Relaxed crystal structures

Bi2MnScO6 (C2/c), relaxed in r2SCAN:
{"group": "C2/c", "cell": {"a": 9.595, "b": 5.792, "c": 9.817, "beta": 107.31}, "sites": [["Bi", "8f", 0.1346, 0.2148, 0.6234], ["Mn", "4c", 0.25, 0.25, 0], ["Sc", "4e", 0, 0.2197, 0.25], ["O", "8f", 0.0947, 0.165, 0.0845], ["O", "8f", 0.1518, 0.0663, 0.8381], ["O", "8f", 0.1563, 0.4227, 0.38]]}

Bi2MnScO6 (C2/c), relaxed in HSE06:
{"group": "C2/c", "cell": {"a": 9.605, "b": 5.822, "c": 9.793, "beta": 107.17}, "sites": [["Bi", "8f", 0.1366, 0.2076, 0.6259], ["Mn", "4c", 0.25, 0.25, 0], ["Sc", "4e", 0, 0.2216, 0.25], ["O", "8f", 0.0964, 0.1639, 0.0858], ["O", "8f", 0.1515, 0.0662, 0.8389], ["O", "8f", 0.1559, 0.4231, 0.3774]]}

ScCrO3 (R3c), relaxed in r2SCAN:
{"group": "R3c", "cell": {"a": 5.157, "c": 13.696}, "sites": [["Sc", "6a", 0, 0, 0.29], ["Cr", "6a", 0, 0, -0.0024], ["O", "18b", 0.0489, 0.3534, 0.0698]]}
